Relaxed structures: P-6m2 NbN(10-11) on P63/mmc Ti3AlC2(0001)

6 cells of NbN(10-11) on 8 of Ti3AlC2(0001), with [1-543] along [5-4-10]; the film is strained by −0.6% and −3.6% in the plane and +1.1% along its normal. The learned potential PET-MAD placed the film on the substrate, for up to three pairs of terminations. DFT then relaxed up to 6 Å on each side of the interface, with the rest of the substrate held and the rest of the film rigid, and the same atoms of each slab alone.

The interface (16 Al, 32 C, 42 N, 42 Nb and 48 Ti atoms), relaxed in r2SCAN+rVV10:
180
Lattice="-1.5335 7.9681 0 -7.6674 -2.6561 0 0 0 44.8" pbc="T T F"
Al -6.13 -0.002 7.217
Al -3.063 -0.002 7.217
Al -7.664 2.654 7.217
Al -4.597 2.654 7.217
Al -1.53 2.654 7.217
Al -9.197 5.31 7.217
Al -6.13 5.31 7.217
Al -3.063 5.31 7.217
Ti -7.669 -0.886 9.456
Ti -4.602 -0.886 9.456
Ti -6.135 1.77 9.456
Ti -3.068 1.77 9.456
Ti -7.669 4.426 9.456
Ti -4.602 4.426 9.456
Ti -1.535 4.426 9.456
Ti -3.068 7.082 9.456
C -6.135 -1.772 10.544
C -7.668 0.884 10.544
C -4.601 0.884 10.544
C -1.534 0.884 10.544
C -6.135 3.54 10.544
C -3.068 3.54 10.544
C -4.601 6.196 10.544
C -1.534 6.196 10.544
Ti -6.136 0 11.825
Ti -3.069 0 11.825
Ti -0.002 0 11.825
Ti -7.669 2.656 11.825
Ti -4.602 2.656 11.825
Ti -1.535 2.656 11.825
Ti -6.136 5.312 11.825
Ti -3.069 5.312 11.825
C -7.667 -0.885 13.114
C -4.6 -0.885 13.114
C -6.134 1.771 13.114
C -3.067 1.771 13.114
C -7.667 4.427 13.114
C -4.6 4.427 13.114
C -1.534 4.427 13.114
C -3.067 7.083 13.114
Ti -6.134 -1.771 14.192
Ti -7.667 0.885 14.192
Ti -4.6 0.885 14.192
Ti -1.534 0.885 14.192
Ti -6.134 3.541 14.192
Ti -3.067 3.541 14.192
Ti -4.6 6.197 14.192
Ti -1.534 6.197 14.192
Al -6.134 0 16.472
Al -3.067 0 16.472
Al 0 0 16.472
Al -7.667 2.656 16.472
Al -4.6 2.656 16.472
Al -1.534 2.656 16.472
Al -6.134 5.312 16.472
Al -3.067 5.312 16.472
Ti -6.134 -1.771 18.753
Ti -7.667 0.885 18.753
Ti -4.6 0.885 18.753
Ti -1.534 0.885 18.753
Ti -6.134 3.541 18.753
Ti -3.067 3.541 18.753
Ti -4.6 6.197 18.753
Ti -1.534 6.197 18.753
C -7.665 -0.887 19.83
C -4.604 -0.886 19.833
C -6.139 1.769 19.835
C -3.067 1.774 19.821
C -7.669 4.423 19.837
C -4.604 4.43 19.826
C -1.53 4.428 19.82
C -3.065 7.086 19.82
Ti -6.151 -0.001 21.145
Ti -3.075 0.006 21.09
Ti -4.627 2.66 21.101
Ti -1.503 2.654 21.116
Ti -9.175 5.309 21.141
Ti -6.164 5.316 21.125
Ti -3.051 5.314 21.091
Ti -7.659 2.655 21.153
C -7.66 0.863 22.438
C -4.62 0.901 22.4
C -1.515 0.892 22.38
C -6.146 3.54 22.441
C -3.062 3.557 22.357
C -4.612 6.216 22.372
C -1.515 6.185 22.405
C -6.137 -1.789 22.458
Ti -3.085 1.804 23.374
Ti -4.611 4.459 23.407
Ti -3.072 7.095 23.396
Ti -4.604 -0.862 23.485
Ti -1.53 4.416 23.473
Ti -7.652 -0.929 23.601
Ti -6.13 1.766 23.579
Ti -7.645 4.4 23.651
Nb -4.008 3.336 25.939
Nb -5.781 5.585 25.944
Nb -6.045 -0.119 25.961
Nb -2.253 1.14 25.953
Nb -7.881 2.102 25.973
Nb -2.028 6.945 25.959
N -7.483 4.273 26.226
N -7.723 -1.46 26.263
N -5.692 2.025 26.303
N -3.91 -0.222 26.397
N -1.863 3.378 26.379
N -3.671 5.539 26.435
Nb -4.462 1.209 27.913
Nb -0.618 2.531 27.888
Nb -6.253 3.425 27.887
Nb -2.414 4.735 27.912
Nb -8.038 5.637 27.869
Nb -4.208 6.951 27.923
N -6.126 -0.186 28.236
N -2.299 1.153 28.238
N -7.915 2.033 28.233
N -2.039 6.906 28.227
N -4.098 3.355 28.256
N -5.884 5.562 28.251
Nb -4.882 -0.991 29.849
Nb -1.041 0.347 29.841
Nb -6.666 1.229 29.846
Nb -8.452 3.446 29.841
Nb -2.835 2.556 29.851
Nb -4.629 4.765 29.854
N -4.512 1.158 30.162
N -0.675 2.49 30.157
N -6.303 3.37 30.159
N -2.464 4.705 30.164
N -8.091 5.585 30.154
N -4.255 6.916 30.164
Nb -7.076 -0.964 31.777
Nb -3.243 0.364 31.777
Nb -5.032 2.578 31.777
Nb -1.198 3.906 31.777
Nb -6.821 4.791 31.777
Nb -2.987 6.119 31.777
N -4.921 -1.03 32.093
N -1.087 0.298 32.093
N -6.71 1.183 32.093
N -2.876 2.511 32.093
N -8.499 3.396 32.093
N -4.665 4.724 32.093
Nb -5.436 0.391 33.705
Nb -1.602 1.719 33.705
Nb -7.225 2.604 33.705
Nb -3.391 3.932 33.705
Nb -9.014 4.818 33.705
Nb -5.18 6.146 33.705
N -7.118 -1.006 34.014
N -3.284 0.322 34.014
N -5.073 2.536 34.014
N -1.24 3.864 34.014
N -6.862 4.749 34.014
N -3.029 6.077 34.014
Nb -5.848 -1.801 35.646
Nb -2.015 -0.473 35.646
Nb -7.637 0.413 35.646
Nb -3.804 1.741 35.646
Nb -5.593 3.954 35.646
Nb -1.759 5.282 35.646
N -5.476 0.352 35.94
N -1.642 1.68 35.94
N -7.265 2.565 35.94
N -3.431 3.893 35.94
N -9.054 4.778 35.94
N -5.22 6.106 35.94
Nb -4.183 -0.417 37.545
Nb -0.349 0.911 37.545
Nb -5.972 1.797 37.545
Nb -2.138 3.125 37.545
Nb -7.761 4.01 37.545
Nb -3.927 5.338 37.545
N -5.947 -1.889 37.783
N -2.113 -0.561 37.783
N -7.736 0.324 37.783
N -3.902 1.652 37.783
N -5.691 3.866 37.783
N -1.857 5.194 37.783

The strained slab of P-6m2 NbN(10-11) alone (42 N and 42 Nb atoms), relaxed in r2SCAN+rVV10:
84
Lattice="-1.5335 7.9681 0 -7.6674 -2.6561 0 0 0 25.6" pbc="T T F"
Nb -6.065 -0.159 6.883
Nb -2.232 1.169 6.883
Nb -7.854 2.054 6.883
Nb -4.021 3.382 6.883
Nb -5.81 5.595 6.883
Nb -1.976 6.923 6.883
N -7.719 -1.523 7.236
N -3.885 -0.195 7.236
N -5.674 2.018 7.236
N -1.841 3.346 7.236
N -7.463 4.231 7.236
N -3.63 5.559 7.236
Nb -4.426 1.201 8.795
Nb -0.592 2.529 8.795
Nb -6.215 3.415 8.795
Nb -2.381 4.743 8.795
Nb -8.004 5.628 8.795
Nb -4.17 6.956 8.795
N -6.098 -0.189 9.08
N -2.264 1.139 9.08
N -7.887 2.025 9.08
N -4.053 3.353 9.08
N -5.842 5.566 9.08
N -2.009 6.894 9.08
Nb -4.843 -0.994 10.726
Nb -1.01 0.334 10.726
Nb -6.632 1.219 10.726
Nb -2.799 2.547 10.726
Nb -8.421 3.433 10.726
Nb -4.588 4.761 10.726
N -4.475 1.153 11.037
N -0.642 2.481 11.037
N -6.264 3.366 11.037
N -2.431 4.694 11.037
N -8.053 5.58 11.037
N -4.22 6.908 11.037
Nb -7.037 -0.968 12.656
Nb -3.203 0.36 12.656
Nb -4.992 2.574 12.656
Nb -1.158 3.902 12.656
Nb -6.781 4.787 12.656
Nb -2.947 6.115 12.656
N -4.881 -1.034 12.972
N -1.048 0.294 12.972
N -6.67 1.179 12.972
N -2.837 2.507 12.972
N -8.459 3.393 12.972
N -4.626 4.721 12.972
Nb -5.396 0.387 14.583
Nb -1.562 1.715 14.583
Nb -7.185 2.601 14.583
Nb -3.351 3.929 14.583
Nb -8.974 4.814 14.583
Nb -5.141 6.142 14.583
N -7.078 -1.01 14.893
N -3.245 0.319 14.893
N -5.034 2.532 14.893
N -1.2 3.86 14.893
N -6.823 4.745 14.893
N -2.989 6.073 14.893
Nb -5.809 -1.805 16.524
Nb -1.975 -0.477 16.524
Nb -7.598 0.409 16.524
Nb -3.764 1.737 16.524
Nb -5.553 3.95 16.524
Nb -1.72 5.278 16.524
N -5.436 0.348 16.819
N -1.603 1.676 16.819
N -7.226 2.561 16.819
N -3.392 3.889 16.819
N -9.015 4.775 16.819
N -5.181 6.103 16.819
Nb -4.143 -0.42 18.424
Nb -0.31 0.908 18.424
Nb -5.932 1.793 18.424
Nb -2.099 3.121 18.424
Nb -7.722 4.006 18.424
Nb -3.888 5.334 18.424
N -5.907 -1.893 18.662
N -2.074 -0.565 18.662
N -7.696 0.321 18.662
N -3.863 1.649 18.662
N -5.652 3.862 18.662
N -1.818 5.19 18.662

The interface (16 Al, 32 C, 42 N, 42 Nb and 48 Ti atoms), relaxed in r2SCAN+rVV10:
180
Lattice="-1.5335 7.9681 0 -7.6674 -2.6561 0 0 0 44.8" pbc="T T F"
Ti -6.135 -1.77 7.229
Ti -7.669 0.886 7.229
Ti -4.602 0.886 7.229
Ti -1.535 0.886 7.229
Ti -6.135 3.542 7.229
Ti -3.068 3.542 7.229
Ti -4.602 6.198 7.229
Ti -1.535 6.198 7.229
C -7.668 -0.885 8.268
C -4.601 -0.885 8.268
C -6.134 1.771 8.268
C -3.067 1.771 8.268
C -7.668 4.427 8.268
C -4.601 4.427 8.268
C -1.534 4.427 8.268
C -3.067 7.083 8.268
Ti -6.136 0.001 9.586
Ti -3.069 0.001 9.586
Ti -0.002 0.001 9.586
Ti -7.669 2.657 9.586
Ti -4.602 2.657 9.586
Ti -1.535 2.657 9.586
Ti -6.136 5.313 9.586
Ti -3.069 5.313 9.586
C -6.133 -1.771 10.864
C -7.666 0.886 10.864
C -4.599 0.886 10.864
C -1.533 0.886 10.864
C -6.133 3.542 10.864
C -3.066 3.542 10.864
C -4.599 6.198 10.864
C -1.532 6.198 10.864
Ti -7.667 -0.885 11.937
Ti -4.6 -0.885 11.937
Ti -6.134 1.771 11.937
Ti -3.067 1.771 11.937
Ti -7.667 4.427 11.937
Ti -4.6 4.427 11.937
Ti -1.534 4.427 11.937
Ti -3.067 7.083 11.937
Al -6.134 0 14.217
Al -3.067 0 14.217
Al 0 0 14.217
Al -7.667 2.656 14.217
Al -4.6 2.656 14.217
Al -1.534 2.656 14.217
Al -6.134 5.312 14.217
Al -3.067 5.312 14.217
Ti -7.667 -0.885 16.498
Ti -4.6 -0.885 16.498
Ti -6.134 1.771 16.498
Ti -3.067 1.771 16.498
Ti -7.667 4.427 16.498
Ti -4.6 4.427 16.498
Ti -1.534 4.427 16.498
Ti -3.067 7.083 16.498
C -6.134 -1.771 17.576
C -7.667 0.885 17.576
C -4.6 0.885 17.576
C -1.534 0.885 17.576
C -6.134 3.541 17.576
C -3.067 3.541 17.576
C -4.6 6.197 17.576
C -1.534 6.197 17.576
Ti -1.535 2.657 18.848
Ti -6.129 0.01 18.863
Ti -3.072 -0.003 18.856
Ti -4.609 2.65 18.881
Ti -7.658 2.664 18.871
Ti -9.191 5.312 18.855
Ti -6.136 5.304 18.875
Ti -3.073 5.306 18.851
C -7.662 -0.877 20.133
C -4.596 -0.876 20.135
C -3.074 1.755 20.144
C -1.543 4.425 20.13
C -3.068 7.078 20.122
C -6.119 1.788 20.193
C -7.654 4.425 20.193
C -4.617 4.41 20.162
Ti -6.129 -1.732 21.223
Ti -7.684 0.9 21.205
Ti -1.525 0.881 21.184
Ti -3.062 3.522 21.205
Ti -4.593 6.193 21.207
Ti -1.565 6.197 21.207
Ti -4.571 0.841 21.277
Ti -6.122 3.534 21.319
Al -7.638 -2.611 23.377
Al -1.497 2.62 23.366
Al -3.257 5.144 23.394
Al -2.761 -0.02 23.522
Al -6.327 0.364 23.531
Al -8.028 2.649 23.513
Al -6.193 6.026 23.559
Al -4.249 2.443 23.817
Nb -4.615 0.1 25.784
Nb -0.695 1.463 25.808
Nb -6.412 2.319 25.82
Nb -2.455 3.765 25.789
Nb -8.135 4.525 25.831
Nb -4.335 5.917 25.821
N -4.177 2.337 26.067
N -2.394 0.098 26.219
N -5.985 4.511 26.246
N -6.254 -1.274 26.285
N -8.021 0.961 26.297
N -2.126 5.87 26.281
Nb -2.95 1.492 27.704
Nb -4.73 3.693 27.724
Nb -6.783 0.146 27.785
Nb -8.569 2.368 27.796
Nb -6.527 5.901 27.774
Nb -2.697 7.241 27.765
N -4.619 0.094 28.069
N -0.796 1.419 28.076
N -6.399 2.302 28.077
N -2.573 3.637 28.068
N -8.2 4.517 28.09
N -4.365 5.843 28.083
Nb -7.195 -2.041 29.706
Nb -3.36 -0.704 29.695
Nb -5.139 1.506 29.69
Nb -1.321 2.826 29.698
Nb -6.929 3.716 29.704
Nb -3.108 5.044 29.699
N -6.827 0.106 30.016
N -2.994 1.437 29.999
N -8.616 2.318 30.019
N -4.78 3.649 30.005
N -6.569 5.862 30.016
N -2.739 7.19 30.013
Nb -5.554 -0.686 31.628
Nb -1.721 0.642 31.628
Nb -7.343 1.528 31.628
Nb -3.51 2.856 31.628
Nb -5.299 5.069 31.628
Nb -1.465 6.397 31.628
N -7.232 -2.08 31.944
N -3.399 -0.752 31.944
N -5.188 1.461 31.944
N -1.354 2.789 31.944
N -6.977 3.674 31.944
N -3.143 5.002 31.944
Nb -7.747 -0.659 33.556
Nb -3.914 0.669 33.556
Nb -5.703 2.882 33.556
Nb -1.869 4.21 33.556
Nb -7.492 5.096 33.556
Nb -3.658 6.424 33.556
N -5.596 -0.728 33.865
N -1.762 0.6 33.865
N -7.385 1.486 33.865
N -3.551 2.814 33.865
N -5.34 5.027 33.865
N -1.507 6.355 33.865
Nb -6.115 0.691 35.497
Nb -2.282 2.019 35.497
Nb -7.904 2.904 35.497
Nb -4.071 4.232 35.497
Nb -5.86 6.445 35.497
Nb -2.026 7.773 35.497
N -7.788 -0.698 35.791
N -3.954 0.63 35.791
N -5.743 2.843 35.791
N -1.909 4.171 35.791
N -7.532 5.056 35.791
N -3.698 6.384 35.791
Nb -6.495 -1.467 37.396
Nb -2.661 -0.139 37.396
Nb -8.284 0.747 37.396
Nb -4.45 2.075 37.396
Nb -6.239 4.288 37.396
Nb -2.405 5.616 37.396
N -6.214 0.603 37.634
N -2.38 1.93 37.634
N -8.003 2.816 37.634
N -4.169 4.144 37.634
N -5.958 6.357 37.634
N -2.125 7.685 37.634
